Relaxed surfaces of Ba2NbO4 (I4/mmm)

Miller indices refer to the conventional cell with roughly a = 4.2 Å, c = 13.5 Å. A slab's termination, or an adsorbate's site, needn't be the most stable one. Unless it was free, the lattice is the bulk crystal's, which may come from another functional.

A (100) slab (8 Ba, 4 Nb and 16 O atoms), relaxed in RPBE with the first 14 atoms held:
28
Lattice="4.1545 0 0 0 13.6341 0 0 0 22.0317" pbc="T T F"
Nb 0 0 9.977
O 2.077 0 9.977
O 0 2.097 9.977
Ba 0 4.83 9.977
O 2.077 6.817 9.977
Ba 0 8.804 9.977
O 0 11.537 9.977
O 0 0 12.054
Ba 2.077 1.987 12.054
O 2.077 4.72 12.054
O 0 6.817 12.054
Nb 2.077 6.817 12.054
O 2.077 8.914 12.054
Ba 2.077 11.647 12.054
O 0 6.817 7.947
O 0 0 7.958
Ba 2.077 1.993 7.99
Nb 2.077 6.817 8.03
Ba 2.077 11.641 7.99
O 2.077 4.815 8.079
O 2.077 8.819 8.079
Nb 0 0 14.002
O 0 2.002 13.952
Ba 0 4.824 14.041
Ba 0 8.81 14.041
O 0 11.632 13.952
O 2.077 0 14.084
O 2.077 6.817 14.074

A (100) slab (8 Ba, 4 Nb and 16 O atoms, net moment 0.3 μB), relaxed in RPBE with the first 14 atoms held:
28
Lattice="4.1545 0 0 0 13.6341 0 0 0 22.0317" pbc="T T F"
O 0 0 6.708
Ba 2.077 1.993 6.74
O 0 6.817 6.697
Ba 2.077 11.641 6.74
O 2.077 4.815 6.829
Nb 2.077 6.817 6.78
O 2.077 8.819 6.829
Nb 0 0 8.727
O 2.077 0 8.727
O 0 2.097 8.727
Ba 0 4.83 8.727
O 2.077 6.817 8.727
Ba 0 8.804 8.727
O 0 11.537 8.727
O 0 0 10.785
Ba 2.077 1.987 10.913
O 0 6.817 10.895
Nb 2.077 6.817 10.919
Ba 2.077 11.647 10.913
O 2.077 4.7 10.979
O 2.077 8.934 10.979
O 0 1.993 12.744
O 0 11.641 12.744
Nb 0 0 12.766
O 2.077 0 12.853
Ba 0 4.819 12.867
O 2.077 6.817 12.921
Ba 0 8.815 12.867

A (100) slab with N added as an adsorbate (16 Ba, 1 N, 8 Nb and 32 O atoms, net moment 0.7 μB), relaxed in RPBE with the first 28 atoms held:
57
Lattice="8.3089 0 0 0 13.6341 0 0 0 22.0317" pbc="T T F"
O 0 0 6.708
O 4.154 0 6.708
Ba 2.077 1.993 6.74
Ba 6.232 1.993 6.74
O 0 6.817 6.697
O 4.154 6.817 6.697
Ba 2.077 11.641 6.74
Ba 6.232 11.641 6.74
O 2.077 4.815 6.829
O 6.232 4.815 6.829
Nb 2.077 6.817 6.78
Nb 6.232 6.817 6.78
O 2.077 8.819 6.829
O 6.232 8.819 6.829
Nb 0 0 8.727
O 2.077 0 8.727
Nb 4.154 0 8.727
O 6.232 0 8.727
O 0 2.097 8.727
O 4.154 2.097 8.727
Ba 0 4.83 8.727
Ba 4.154 4.83 8.727
O 2.077 6.817 8.727
O 6.232 6.817 8.727
Ba 0 8.804 8.727
Ba 4.154 8.804 8.727
O 0 11.537 8.727
O 4.154 11.537 8.727
O 0 0.001 10.655
O 4.154 0 10.824
O 0 6.817 10.936
O 4.154 6.816 10.9
Ba 1.961 1.925 11.016
Ba 6.349 1.925 11.016
O 2.078 4.729 10.987
O 6.231 4.729 10.986
Nb 2.066 6.817 10.979
Nb 6.243 6.817 10.979
O 2.079 8.904 10.988
O 6.23 8.904 10.988
Ba 1.96 11.71 11.017
Ba 6.349 11.71 11.017
O 4.155 2.009 12.703
O 8.308 2.166 12.746
O 0 11.469 12.745
O 4.154 11.627 12.704
Nb 4.154 0.001 12.77
Ba 4.154 4.739 12.809
Ba 4.154 8.896 12.808
Ba 0 4.687 12.932
O 2.127 6.816 12.949
O 6.182 6.816 12.949
Ba 0 8.947 12.932
O 2.177 0.002 12.968
O 6.132 0.001 12.968
Nb 0 0.001 13.423
N 0 0.001 15.124

A (100) slab (16 Ba, 8 Nb and 32 O atoms, net moment 0.5 μB), relaxed in RPBE with the first 28 atoms held:
56
Lattice="8.3089 0 0 0 13.6341 0 0 0 22.0317" pbc="T T F"
O 0 0 6.708
O 4.154 0 6.708
Ba 2.077 1.993 6.74
Ba 6.232 1.993 6.74
O 0 6.817 6.697
O 4.154 6.817 6.697
Ba 2.077 11.641 6.74
Ba 6.232 11.641 6.74
O 2.077 4.815 6.829
O 6.232 4.815 6.829
Nb 2.077 6.817 6.78
Nb 6.232 6.817 6.78
O 2.077 8.819 6.829
O 6.232 8.819 6.829
Nb 0 0 8.727
O 2.077 0 8.727
Nb 4.154 0 8.727
O 6.232 0 8.727
O 0 2.097 8.727
O 4.154 2.097 8.727
Ba 0 4.83 8.727
Ba 4.154 4.83 8.727
O 2.077 6.817 8.727
O 6.232 6.817 8.727
Ba 0 8.804 8.727
Ba 4.154 8.804 8.727
O 0 11.537 8.727
O 4.154 11.537 8.727
O 0 0 10.788
O 4.154 0 10.788
Ba 2.077 1.993 10.913
Ba 6.232 1.993 10.913
O 0 6.817 10.894
Nb 2.077 6.817 10.923
O 4.154 6.817 10.895
Nb 6.232 6.817 10.923
Ba 2.077 11.641 10.913
Ba 6.232 11.641 10.913
O 2.077 4.696 10.987
O 6.232 4.696 10.988
O 2.077 8.938 10.988
O 6.232 8.938 10.988
O 0 1.993 12.748
O 4.154 1.994 12.748
O 0 11.64 12.748
O 4.154 11.64 12.748
Nb 0 0 12.763
O 2.077 0 12.846
Nb 4.154 0 12.763
O 6.232 0 12.846
Ba 0 4.815 12.875
Ba 4.154 4.815 12.875
O 2.077 6.817 12.923
O 6.232 6.817 12.923
Ba 0 8.819 12.875
Ba 4.154 8.819 12.875
